Relaxed surfaces of CdMg4Ag5Zn15Cu15 (R-3m)

Miller indices refer to the conventional cell with roughly a = 8.5 Å, c = 26.4 Å. A slab's termination, or an adsorbate's site, needn't be the most stable one. Unless it was free, the lattice is the bulk crystal's, which may come from another functional.

A (01-15) slab (15 Ag, 3 Cd, 45 Cu, 12 Mg and 45 Zn atoms), relaxed in r2SCAN with the first 40 atoms held:
120
Lattice="8.5555 0 0 4.2778 15.1376 0 0 0 25.1796" pbc="T T F"
Zn 2.134 0.066 11.55
Zn 6.422 0.066 11.55
Cu 8.556 1.568 11.519
Zn 2.132 3.095 11.54
Zn 6.424 3.095 11.54
Cu 4.278 4.6 11.534
Ag 8.556 4.6 11.534
Zn 2.132 6.105 11.529
Zn 6.424 6.105 11.529
Ag 4.278 7.593 11.485
Cu 8.556 7.633 11.549
Zn 6.422 9.134 11.519
Zn 10.689 9.134 11.519
Cu 4.278 10.664 11.514
Ag 8.556 10.663 11.545
Zn 6.417 12.169 11.534
Zn 10.694 12.169 11.534
Ag 4.278 13.675 11.523
Ag 4.278 1.607 11.583
Cu 8.556 13.674 11.555
Zn 4.278 0.063 13.689
Mg 8.556 0.052 13.659
Cu 2.139 1.578 13.677
Cu 6.417 1.578 13.677
Mg 4.278 3.104 13.694
Zn 8.556 3.093 13.664
Cu 2.135 4.616 13.688
Cu 6.421 4.616 13.688
Zn 4.278 6.105 13.667
Mg 8.556 6.116 13.672
Cu 6.433 7.619 13.673
Cu 10.678 7.619 13.673
Cd 4.278 9.147 13.677
Zn 8.556 9.147 13.677
Cu 6.433 10.675 13.681
Cu 10.678 10.675 13.681
Zn 4.278 12.189 13.687
Mg 8.556 12.178 13.682
Cu 6.421 13.678 13.666
Cu 10.69 13.678 13.666
Ag 4.258 4.589 6.95
Ag 8.536 13.626 6.886
Ag 8.536 1.568 6.962
Ag 8.535 7.633 6.97
Ag 4.258 10.645 6.952
Cu 4.282 7.729 7.347
Cu 8.559 10.757 7.35
Zn 2.129 0.103 7.377
Zn 6.411 0.074 7.377
Cu 4.28 1.731 7.353
Zn 2.122 3.114 7.382
Zn 6.419 3.146 7.381
Cu 8.559 4.718 7.357
Zn 6.409 6.137 7.392
Zn 2.132 6.17 7.391
Zn 6.409 9.193 7.402
Zn 10.688 9.16 7.402
Zn 6.402 12.193 7.385
Zn 10.695 12.224 7.384
Cu 4.28 13.787 7.358
Mg 8.548 3.013 9.288
Mg 4.27 6.029 9.276
Mg 8.548 9.067 9.299
Mg 4.27 12.089 9.284
Cd 8.548 15.109 9.291
Zn 8.544 0.149 9.363
Zn 4.266 3.192 9.379
Zn 8.544 6.201 9.371
Zn 4.267 9.232 9.352
Zn 8.544 12.247 9.359
Cu 2.179 1.599 9.52
Cu 6.356 1.606 9.506
Cu 2.069 4.61 9.494
Cu 6.465 4.603 9.509
Cu 2.187 7.631 9.512
Cu 6.348 7.637 9.496
Cu 6.467 10.682 9.515
Cu 10.624 10.686 9.498
Cu 6.329 13.69 9.504
Cu 10.763 13.687 9.518
Zn 6.378 0.061 15.624
Zn 2.124 3.074 15.622
Zn 6.403 6.092 15.638
Zn 10.666 9.144 15.627
Zn 6.386 12.184 15.62
Zn 6.309 3.08 15.747
Zn 2.042 0.053 15.765
Zn 2.031 6.107 15.787
Zn 6.31 9.146 15.808
Zn 10.584 12.172 15.78
Cu 4.209 1.496 15.914
Ag 8.487 1.628 15.904
Cu 8.497 4.514 15.864
Cu 4.212 7.525 15.903
Ag 8.483 7.712 15.944
Cu 8.48 10.58 15.894
Cu 4.198 13.62 15.909
Ag 4.21 4.685 15.967
Ag 4.207 10.772 16.002
Ag 8.485 13.76 15.963
Cu 6.312 1.423 17.704
Cu 2.081 1.713 17.702
Cu 2.021 4.406 17.703
Cu 6.376 4.718 17.716
Cu 6.304 7.409 17.7
Cu 10.65 7.794 17.697
Cu 10.578 10.458 17.703
Cu 6.385 10.862 17.704
Cu 6.3 13.512 17.704
Cu 10.655 13.863 17.701
Zn 4.284 2.997 18.014
Zn 8.583 6.029 18.005
Zn 4.323 9.037 18.006
Zn 8.609 12.089 18.023
Zn 4.306 15.123 18.024
Mg 4.089 0.068 18.362
Cd 8.37 3.074 18.388
Mg 4.073 6.114 18.367
Mg 8.339 9.144 18.364
Mg 4.068 12.188 18.385

A (11-20) slab (15 Ag, 3 Cd, 45 Cu, 12 Mg and 45 Zn atoms), relaxed in r2SCAN with the first 40 atoms held:
120
Lattice="10.0524 0 0 2.771 12.9062 0 0 0 25.111" pbc="T T F"
Zn 0 0 11.478
Ag 5.026 0 11.478
Cu 2.277 1.279 11.478
Mg 7.308 1.287 11.478
Zn 4.571 2.569 11.478
Ag 9.59 2.575 11.478
Cu 6.862 3.849 11.478
Mg 1.818 3.861 11.478
Ag 4.072 5.133 11.478
Zn 9.168 5.166 11.478
Cu 1.385 6.453 11.478
Cd 6.412 6.453 11.478
Zn 3.655 7.741 11.478
Ag 8.751 7.773 11.478
Mg 11.005 9.045 11.478
Cu 5.961 9.057 11.478
Ag 3.233 10.331 11.478
Zn 8.253 10.337 11.478
Mg 5.515 11.619 11.478
Cu 10.547 11.627 11.478
Zn 3.667 0.646 13.61
Cu 8.668 0.648 13.6
Zn 0.931 1.947 13.612
Cu 5.959 1.941 13.612
Cu 3.206 3.227 13.617
Zn 8.232 3.227 13.617
Zn 5.48 4.506 13.622
Cu 10.505 4.512 13.621
Zn 2.744 5.807 13.624
Cu 7.796 5.805 13.633
Cu 5.028 7.101 13.633
Zn 10.079 7.1 13.624
Cu 2.318 8.394 13.621
Zn 7.343 8.4 13.622
Zn 4.591 9.68 13.617
Cu 9.618 9.68 13.617
Cu 6.865 10.965 13.612
Zn 11.892 10.959 13.612
Cu 4.155 12.258 13.6
Zn 9.156 12.26 13.61
Cd 0 0 6.84
Mg 4.591 2.592 6.876
Mg 9.154 5.159 6.873
Mg 3.669 7.748 6.873
Mg 8.232 10.315 6.876
Ag 2.328 1.298 7.131
Ag 1.385 6.453 7.13
Ag 10.495 11.608 7.131
Ag 6.871 3.877 7.155
Ag 5.952 9.029 7.155
Zn 7.301 1.292 7.362
Zn 1.842 3.876 7.37
Zn 6.412 6.453 7.364
Zn 10.981 9.03 7.37
Zn 5.522 11.614 7.362
Cu 5.026 0 7.549
Cu 9.602 2.569 7.531
Cu 3.221 10.337 7.531
Cu 4.124 5.172 7.55
Cu 8.7 7.735 7.55
Cu 8.864 0.652 9.327
Cu 5.763 1.931 9.315
Cu 3.393 3.231 9.307
Cu 10.323 4.506 9.296
Cu 7.979 5.804 9.295
Cu 4.845 7.102 9.295
Cu 2.501 8.401 9.296
Cu 9.43 9.675 9.307
Cu 7.06 10.976 9.315
Cu 3.96 12.254 9.327
Zn 3.509 0.623 9.393
Zn 1.073 1.973 9.391
Zn 8.094 3.193 9.386
Zn 5.628 4.526 9.391
Zn 2.597 5.788 9.384
Zn 10.226 7.118 9.384
Zn 7.195 8.38 9.391
Zn 4.73 9.713 9.386
Zn 11.75 10.934 9.391
Zn 9.315 12.283 9.393
Cu 5.026 0 15.601
Zn 7.288 1.291 15.627
Cu 9.594 2.596 15.596
Zn 1.839 3.877 15.631
Cu 4.128 5.169 15.602
Zn 6.412 6.453 15.636
Cu 8.695 7.737 15.602
Zn 10.984 9.03 15.631
Cu 3.229 10.311 15.596
Zn 5.535 11.616 15.627
Cd 0 0 15.833
Mg 4.592 2.59 15.833
Mg 9.155 5.164 15.839
Mg 3.669 7.742 15.839
Mg 8.231 10.316 15.833
Ag 2.342 1.307 15.862
Ag 6.873 3.875 15.853
Ag 1.385 6.453 15.86
Ag 5.95 9.031 15.853
Ag 10.481 11.599 15.862
Cu 8.424 0.711 17.815
Cu 6.17 1.914 17.834
Cu 2.993 3.267 17.819
Cu 10.757 4.504 17.823
Cu 7.549 5.841 17.823
Cu 5.274 7.065 17.823
Cu 2.066 8.402 17.823
Cu 9.83 9.64 17.819
Cu 6.654 10.992 17.834
Cu 4.4 12.195 17.815
Zn 3.874 0.641 17.943
Zn 0.725 1.977 17.921
Zn 8.446 3.243 17.933
Zn 5.287 4.52 17.924
Zn 2.971 5.812 17.925
Zn 9.852 7.094 17.925
Zn 7.536 8.386 17.924
Zn 4.377 9.663 17.933
Zn 12.098 10.929 17.921
Zn 8.95 12.265 17.943

A (01-12) slab (10 Ag, 2 Cd, 30 Cu, 8 Mg and 30 Zn atoms), relaxed in r2SCAN with the first 28 atoms held:
80
Lattice="8.5555 0 0 0 10.0524 0 0 0 27.3077" pbc="T T F"
Ag 0 0.431 11.687
Cu 4.278 0.494 11.728
Zn 0 5.527 11.719
Mg 4.278 5.515 11.719
Cu 2.156 4.155 12.359
Cu 6.4 4.155 12.359
Zn 2.146 9.156 12.36
Zn 6.41 9.156 12.36
Cd 0 2.771 13.007
Zn 4.278 2.771 13.007
Cu 0 7.797 13.007
Ag 4.278 7.797 13.007
Cu 2.156 1.387 13.655
Cu 6.4 1.387 13.655
Zn 2.146 6.438 13.653
Zn 6.41 6.438 13.653
Zn 0 0.015 14.294
Mg 4.278 0.027 14.294
Cu 4.278 5.048 14.286
Ag 0 5.111 14.327
Cu 2.143 8.73 14.948
Cu 6.412 8.73 14.948
Zn 2.144 3.702 14.953
Zn 6.412 3.702 14.953
Cu 0 2.321 15.61
Ag 4.278 2.308 15.581
Zn 4.278 7.342 15.576
Mg 0 7.365 15.598
Mg 8.479 3.497 7.615
Cu 2.506 4.95 7.723
Ag 4.433 8.48 7.749
Zn 6.75 10.008 7.685
Zn 4.637 3.705 7.905
Cu 0.277 8.674 8.028
Zn 6.577 7.39 8.552
Cu 2.164 2.683 8.717
Zn 2.307 7.319 8.657
Mg 4.176 0.934 8.761
Cu 6.526 2.22 8.761
Ag 0.121 5.936 8.76
Zn 0.248 0.991 8.926
Cu 4.429 6.008 9.054
Zn 6.513 4.658 9.714
Cu 2.123 9.587 9.75
Cu 6.241 9.738 10.038
Zn 2.083 4.765 10.056
Cu 8.546 3.207 10.319
Ag 4.291 3.186 10.427
Mg 8.521 8.17 10.429
Zn 4.214 8.262 10.411
Zn 2.157 1.795 11.075
Cu 6.364 6.874 11.067
Zn 6.41 1.899 11.199
Cu 2.116 6.946 11.228
Zn 2.148 0.88 16.121
Cu 6.41 5.904 16.079
Zn 6.412 0.988 16.219
Cu 2.089 5.985 16.226
Zn 8.503 4.578 16.93
Mg 4.244 4.675 16.853
Cu 4.248 9.621 16.929
Ag 8.554 9.703 16.882
Zn 6.353 8.087 17.247
Cu 2.003 3.079 17.263
Cu 6.381 3.244 17.56
Zn 2.176 8.195 17.573
Zn 4.446 1.834 18.332
Cu 0.081 6.854 18.262
Ag 4.331 6.905 18.525
Cu 6.437 0.163 18.584
Cu 2.214 0.556 18.587
Mg 8.453 1.894 18.551
Zn 6.53 5.534 18.646
Zn 2.234 5.436 18.715
Cu 4.494 4.181 19.26
Zn 0.266 9.147 19.4
Zn 2.4 2.871 19.645
Ag 0.093 4.4 19.611
Cu 6.685 7.916 19.6
Cd 4.242 9.395 19.737

A (10-11) slab (10 Ag, 2 Cd, 30 Cu, 8 Mg and 30 Zn atoms), relaxed in r2SCAN with the first 32 atoms held:
80
Lattice="8.5555 0 0 -4.2778 9.0968 0 0 0 27.9506" pbc="T T F"
Zn 2.146 3.043 11.474
Zn 6.41 3.043 11.474
Ag 0 7.596 11.477
Cu 4.278 7.567 11.465
Cu 2.156 0.516 12.181
Cu 6.4 0.516 12.181
Zn 4.278 5.044 12.188
Mg 0 5.076 12.188
Cu 4.278 2.512 12.906
Ag 0 2.586 12.89
Zn -2.134 7.059 12.908
Zn 2.134 7.059 12.908
Cd 0 0 13.62
Zn 4.278 0 13.62
Cu -2.139 4.548 13.62
Cu 2.139 4.548 13.62
Zn 2.144 2.038 14.331
Zn 6.412 2.038 14.331
Ag 4.278 6.511 14.349
Cu 0 6.585 14.333
Mg 4.278 4.021 15.052
Zn 0 4.052 15.051
Cu -2.122 8.581 15.058
Cu 2.122 8.581 15.058
Cu 0 1.53 15.774
Ag 4.278 1.5 15.762
Zn -2.132 6.054 15.765
Zn 2.132 6.054 15.765
Cu 2.135 3.52 16.478
Cu 6.421 3.52 16.478
Mg 0 8.076 16.474
Zn 4.278 8.067 16.482
Ag 0 5.092 7.073
Zn 2.372 0.077 7.546
Zn 6.183 0.077 7.546
Cu 4.278 4.182 7.463
Mg 0 2.257 7.59
Zn 4.278 1.737 7.991
Cu -1.932 6.686 8.137
Cu 1.932 6.686 8.137
Ag 4.278 8.652 8.266
Zn 2.035 4.162 8.564
Zn 6.521 4.162 8.564
Cu 0 8.217 8.67
Mg 4.278 6.15 9.164
Cu 1.991 1.737 9.354
Cu 6.564 1.737 9.354
Zn 0 5.839 9.52
Ag 4.278 3.567 10.019
Cu 0 3.354 10.085
Zn -2.25 8.202 10.107
Zn 2.25 8.202 10.107
Zn 0 0.9 10.719
Mg 4.278 1 10.681
Cu -2.216 5.619 10.787
Cu 2.216 5.619 10.787
Zn 2.066 0.943 17.163
Zn 6.49 0.943 17.163
Cu 4.278 5.668 17.193
Ag 0 5.583 17.27
Zn 4.278 3.173 17.842
Mg 0 3.009 17.891
Cu -2.265 7.41 17.867
Cu 2.265 7.41 17.867
Cu 4.278 0.739 18.468
Zn -2.265 4.835 18.593
Zn 2.265 4.835 18.593
Ag 0 0.478 18.819
Cu 2.249 2.38 19.314
Cu 6.306 2.38 19.314
Zn 0 7.43 19.272
Mg 4.278 7.031 19.676
Cu 0 4.868 19.897
Zn -1.98 8.958 19.896
Zn 1.98 8.958 19.896
Ag 4.278 4.374 20.287
Cu -1.875 6.427 20.344
Cu 1.875 6.427 20.344
Zn 0 2.502 20.512
Cd 4.278 1.644 20.944
